Relaxed structures from a DFT study of the reaction AsH3(g) + CH3* → AsH2* + CH4(g) (exchange with a surface group; the molecule's H atom bonds to the surface group's C atom, and the rest of the molecule stays on the surface) at a surface Ga atom on otherwise clean GaAs(001)-c(4×4)α

They can include metastable forms and reference structures, such as a clean host or a free molecule. Learned potentials proposed many of the starting structures, and made any amorphous part.

A slab (As35CGa27H16), relaxed in r2SCAN+rVV10 with the first 28 atoms held:
79
Lattice="11.2954 0 0 0 11.2954 0 0 0 27.5" pbc="T T F"
H 0.589 0.589 6
H 6.237 0.589 6
H 2.235 2.235 6
H 7.882 2.235 6
H 5.058 5.058 6
H 10.706 5.058 6
H 0.589 6.237 6
H 6.237 6.237 6
H 2.235 7.882 6
H 7.882 7.882 6
H 5.058 10.706 6
H 10.706 10.706 6
As 1.412 1.412 6.994
As 7.06 1.412 6.994
As 4.236 4.236 6.994
As 9.883 4.236 6.994
As 1.412 7.06 6.994
As 7.06 7.06 6.994
As 4.236 9.883 6.994
As 9.883 9.883 6.994
Ga 2.824 0 8.406
Ga 8.472 0 8.406
Ga 0 2.824 8.406
Ga 5.648 2.824 8.406
Ga 2.824 5.648 8.406
Ga 8.472 5.648 8.406
Ga 0 8.472 8.406
Ga 5.648 8.472 8.406
As 9.876 1.437 9.814
As 4.232 1.46 9.823
As 1.46 4.232 9.823
As 7.094 4.206 9.813
As 4.207 7.094 9.813
As 9.889 7.103 9.82
As 1.437 9.875 9.814
As 7.103 9.889 9.82
Ga 0.03 0.03 11.219
Ga 5.693 0.051 11.212
Ga 5.609 5.609 11.176
Ga 0.051 5.694 11.211
Ga 8.598 8.598 11.247
Ga 2.905 2.905 11.279
Ga 8.554 2.885 11.256
Ga 2.886 8.554 11.256
As 7.088 7.088 12.432
As 1.461 1.461 12.599
As 10.009 4.24 12.639
As 4.24 10.01 12.639
As 7.12 1.47 12.656
As 1.47 7.121 12.656
As 4.269 4.269 12.773
As 9.968 9.968 12.757
Ga 8.44 5.658 13.817
Ga 5.658 8.44 13.816
Ga 2.842 0.153 14.124
Ga 8.687 0.289 14.136
Ga 0.153 2.843 14.124
Ga 0.289 8.687 14.136
Ga 5.661 2.749 14.16
Ga 2.749 5.661 14.16
As 9.923 7.052 15.213
As 7.052 9.923 15.212
As 7.114 4.366 15.433
As 4.366 7.114 15.433
As 10.178 1.397 15.71
As 4.23 1.46 15.679
As 1.46 4.23 15.679
As 1.397 10.178 15.711
Ga 9.273 3.556 16.127
Ga 3.557 9.274 16.127
As 8.031 8.031 16.462
As 10.863 5.375 16.796
Ga 6.182 6.181 16.788
As 5.376 10.863 16.795
H 8.656 8.657 17.692
C 5.951 5.95 18.718
H 5.197 5.18 18.89
H 6.888 5.64 19.18
H 5.616 6.882 19.176

A slab (As36CGa27H19), relaxed in r2SCAN+rVV10 with the first 28 atoms held:
83
Lattice="11.2954 0 0 0 11.2954 0 0 0 27.5" pbc="T T F"
H 0.589 0.589 6
H 6.237 0.589 6
H 2.235 2.235 6
H 7.882 2.235 6
H 5.058 5.058 6
H 10.706 5.058 6
H 0.589 6.237 6
H 6.237 6.237 6
H 2.235 7.882 6
H 7.882 7.882 6
H 5.058 10.706 6
H 10.706 10.706 6
As 1.412 1.412 6.994
As 7.06 1.412 6.994
As 4.236 4.236 6.994
As 9.883 4.236 6.994
As 1.412 7.06 6.994
As 7.06 7.06 6.994
As 4.236 9.883 6.994
As 9.883 9.883 6.994
Ga 2.824 0 8.406
Ga 8.472 0 8.406
Ga 0 2.824 8.406
Ga 5.648 2.824 8.406
Ga 2.824 5.648 8.406
Ga 8.472 5.648 8.406
Ga 0 8.472 8.406
Ga 5.648 8.472 8.406
As 9.877 1.434 9.815
As 4.231 1.461 9.822
As 1.462 4.231 9.822
As 7.091 4.207 9.813
As 4.207 7.094 9.815
As 9.888 7.102 9.82
As 1.437 9.876 9.815
As 7.102 9.89 9.819
Ga 0.036 0.032 11.224
Ga 5.69 0.051 11.21
Ga 5.611 5.612 11.181
Ga 0.048 5.689 11.21
Ga 8.598 8.6 11.244
Ga 2.907 2.905 11.279
Ga 8.552 2.885 11.251
Ga 2.883 8.553 11.257
As 7.095 7.09 12.434
As 1.463 1.469 12.605
As 10.008 4.234 12.634
As 4.238 10.011 12.642
As 7.116 1.47 12.651
As 1.465 7.12 12.657
As 4.265 4.27 12.777
As 9.969 9.966 12.758
Ga 8.452 5.653 13.81
Ga 5.657 8.438 13.813
Ga 2.842 0.159 14.128
Ga 8.691 0.297 14.127
Ga 0.131 2.838 14.127
Ga 0.284 8.683 14.141
Ga 5.663 2.752 14.158
Ga 2.734 5.655 14.162
As 9.928 7.037 15.221
As 7.057 9.92 15.207
As 7.132 4.368 15.406
As 4.359 7.11 15.427
As 10.172 1.402 15.695
As 4.238 1.462 15.687
As 1.441 4.224 15.68
As 1.394 10.181 15.714
Ga 3.549 9.266 16.122
Ga 9.218 3.531 16.319
As 8.023 8.017 16.451
As 10.867 5.377 16.823
Ga 6.178 6.162 16.758
As 5.377 10.851 16.79
H 8.639 8.635 17.691
H 7.29 1.572 18.366
As 8.304 2.648 18.655
C 5.951 5.957 18.698
H 5.301 5.103 18.895
H 5.49 6.852 19.117
H 6.913 5.796 19.186
H 9.231 1.807 19.49
H 7.562 3.303 19.797

A slab (As36CGa27H19), relaxed in r2SCAN+rVV10 with the first 28 atoms held:
83
Lattice="11.2954 0 0 0 11.2954 0 0 0 27.5" pbc="T T F"
H 0.589 0.589 6
H 6.237 0.589 6
H 2.235 2.235 6
H 7.882 2.235 6
H 5.058 5.058 6
H 10.706 5.058 6
H 0.589 6.237 6
H 6.237 6.237 6
H 2.235 7.882 6
H 7.882 7.882 6
H 5.058 10.706 6
H 10.706 10.706 6
As 1.412 1.412 6.994
As 7.06 1.412 6.994
As 4.236 4.236 6.994
As 9.883 4.236 6.994
As 1.412 7.06 6.994
As 7.06 7.06 6.994
As 4.236 9.883 6.994
As 9.883 9.883 6.994
Ga 2.824 0 8.406
Ga 8.472 0 8.406
Ga 0 2.824 8.406
Ga 5.648 2.824 8.406
Ga 2.824 5.648 8.406
Ga 8.472 5.648 8.406
Ga 0 8.472 8.406
Ga 5.648 8.472 8.406
As 9.876 1.437 9.814
As 4.232 1.462 9.822
As 1.461 4.231 9.821
As 7.094 4.207 9.815
As 4.208 7.092 9.812
As 9.89 7.102 9.819
As 1.434 9.877 9.814
As 7.102 9.889 9.82
Ga 0.032 0.036 11.224
Ga 5.689 0.049 11.21
Ga 5.612 5.611 11.18
Ga 0.051 5.691 11.209
Ga 2.885 8.553 11.25
Ga 8.6 8.599 11.243
Ga 2.905 2.907 11.279
Ga 8.553 2.883 11.257
As 7.091 7.095 12.433
As 1.469 1.463 12.605
As 10.011 4.238 12.641
As 4.234 10.008 12.633
As 7.12 1.465 12.656
As 1.471 7.117 12.65
As 4.271 4.266 12.777
As 9.967 9.969 12.757
Ga 8.439 5.658 13.811
Ga 5.656 8.453 13.809
Ga 2.838 0.13 14.128
Ga 8.684 0.284 14.141
Ga 0.159 2.844 14.127
Ga 0.297 8.691 14.126
Ga 5.655 2.735 14.161
Ga 2.752 5.665 14.158
As 9.921 7.058 15.206
As 7.038 9.929 15.22
As 7.111 4.36 15.425
As 4.37 7.134 15.405
As 4.225 1.442 15.68
As 10.181 1.395 15.714
As 1.463 4.239 15.686
As 1.402 10.171 15.696
Ga 9.266 3.55 16.122
Ga 3.534 9.22 16.319
As 8.019 8.026 16.451
As 10.852 5.378 16.789
Ga 6.162 6.177 16.756
As 5.379 10.869 16.821
H 8.637 8.643 17.69
H 1.651 7.242 18.412
C 5.96 5.948 18.696
As 2.68 8.313 18.663
H 5.111 5.291 18.894
H 6.859 5.493 19.114
H 5.792 6.908 19.185
H 1.803 9.228 19.474
H 3.376 7.639 19.823

A slab (As36CGa27H19), relaxed in r2SCAN+rVV10 with the first 28 atoms held:
83
Lattice="11.2954 0 0 0 11.2954 0 0 0 27.5" pbc="T T F"
H 0.589 0.589 6
H 6.237 0.589 6
H 2.235 2.235 6
H 7.882 2.235 6
H 5.058 5.058 6
H 10.706 5.058 6
H 0.589 6.237 6
H 6.237 6.237 6
H 2.235 7.882 6
H 7.882 7.882 6
H 5.058 10.706 6
H 10.706 10.706 6
As 1.412 1.412 6.994
As 7.06 1.412 6.994
As 4.236 4.236 6.994
As 9.883 4.236 6.994
As 1.412 7.06 6.994
As 7.06 7.06 6.994
As 4.236 9.883 6.994
As 9.883 9.883 6.994
Ga 2.824 0 8.406
Ga 8.472 0 8.406
Ga 0 2.824 8.406
Ga 5.648 2.824 8.406
Ga 2.824 5.648 8.406
Ga 8.472 5.648 8.406
Ga 0 8.472 8.406
Ga 5.648 8.472 8.406
As 9.877 1.434 9.815
As 4.232 1.46 9.821
As 1.461 4.232 9.822
As 7.092 4.208 9.813
As 4.207 7.094 9.815
As 9.889 7.103 9.819
As 1.437 9.875 9.814
As 7.102 9.89 9.819
Ga 0.036 0.031 11.223
Ga 5.691 0.05 11.21
Ga 8.553 2.885 11.25
Ga 5.611 5.612 11.181
Ga 0.048 5.69 11.21
Ga 8.598 8.6 11.244
Ga 2.907 2.905 11.279
Ga 2.884 8.554 11.258
As 7.095 7.09 12.433
As 1.463 1.468 12.604
As 10.007 4.236 12.633
As 4.239 10.011 12.642
As 7.117 1.47 12.651
As 1.465 7.12 12.657
As 4.266 4.271 12.776
As 9.97 9.966 12.757
Ga 8.452 5.656 13.811
Ga 5.659 8.439 13.813
Ga 2.843 0.159 14.127
Ga 8.692 0.296 14.125
Ga 0.13 2.839 14.124
Ga 0.284 8.683 14.142
Ga 5.664 2.752 14.157
Ga 2.733 5.654 14.161
As 9.929 7.037 15.224
As 7.06 9.92 15.208
As 7.132 4.37 15.406
As 4.357 7.111 15.425
As 10.172 1.403 15.694
As 4.237 1.464 15.685
As 1.441 4.223 15.679
As 1.394 10.182 15.714
Ga 3.55 9.267 16.122
Ga 9.217 3.529 16.318
As 8.024 8.019 16.456
As 10.868 5.375 16.822
Ga 6.173 6.161 16.758
As 5.377 10.854 16.789
H 8.639 8.638 17.697
H 7.177 1.72 18.439
As 8.31 2.685 18.663
C 5.95 5.95 18.697
H 5.306 5.09 18.891
H 5.484 6.84 19.121
H 6.914 5.794 19.182
H 9.196 1.752 19.443
H 7.71 3.409 19.846

A slab (As36Ga27H15), relaxed in r2SCAN+rVV10 with the first 28 atoms held:
78
Lattice="11.2954 0 0 0 11.2954 0 0 0 27.5" pbc="T T F"
H 0.589 0.589 6
H 6.237 0.589 6
H 2.235 2.235 6
H 7.882 2.235 6
H 5.058 5.058 6
H 10.706 5.058 6
H 0.589 6.237 6
H 6.237 6.237 6
H 2.235 7.882 6
H 7.882 7.882 6
H 5.058 10.706 6
H 10.706 10.706 6
As 1.412 1.412 6.994
As 7.06 1.412 6.994
As 4.236 4.236 6.994
As 9.883 4.236 6.994
As 1.412 7.06 6.994
As 7.06 7.06 6.994
As 4.236 9.883 6.994
As 9.883 9.883 6.994
Ga 2.824 0 8.406
Ga 8.472 0 8.406
Ga 0 2.824 8.406
Ga 5.648 2.824 8.406
Ga 2.824 5.648 8.406
Ga 8.472 5.648 8.406
Ga 0 8.472 8.406
Ga 5.648 8.472 8.406
As 9.88 1.43 9.813
As 4.231 1.46 9.82
As 1.465 4.231 9.821
As 7.09 4.211 9.812
As 4.214 7.092 9.816
As 9.88 7.109 9.823
As 1.433 9.878 9.812
As 7.106 9.882 9.822
Ga 0.04 0.034 11.234
Ga 5.695 0.048 11.199
Ga 8.545 2.877 11.24
Ga 5.627 5.624 11.19
Ga 0.043 5.69 11.197
Ga 2.878 8.549 11.244
Ga 2.906 2.902 11.282
Ga 8.598 8.603 11.269
As 7.109 7.084 12.486
As 1.449 1.488 12.613
As 7.118 1.458 12.644
As 10.019 4.213 12.61
As 1.455 7.126 12.642
As 4.22 10.02 12.625
As 4.279 4.276 12.77
As 9.967 9.981 12.776
Ga 8.51 5.618 13.834
Ga 5.642 8.476 13.813
Ga 2.832 0.171 14.119
Ga 5.666 2.747 14.144
Ga 2.696 5.618 14.121
Ga 0.282 8.685 14.147
Ga 8.713 0.338 14.157
Ga 0.081 2.826 14.158
As 10 6.991 15.247
As 7.044 9.962 15.22
As 7.284 4.192 15.429
As 4.236 7.162 15.435
As 10.166 1.424 15.737
As 4.235 1.476 15.674
As 1.444 4.211 15.656
As 1.381 10.206 15.713
Ga 6.286 6.205 16.123
Ga 3.561 9.38 16.171
As 8.054 8.021 16.384
Ga 9.255 3.449 16.797
As 5.405 10.915 16.83
As 10.955 5.382 16.873
H 8.453 8.441 17.782
H 7.545 2.071 18.721
As 8.293 3.356 19.041
H 9.473 2.591 19.614
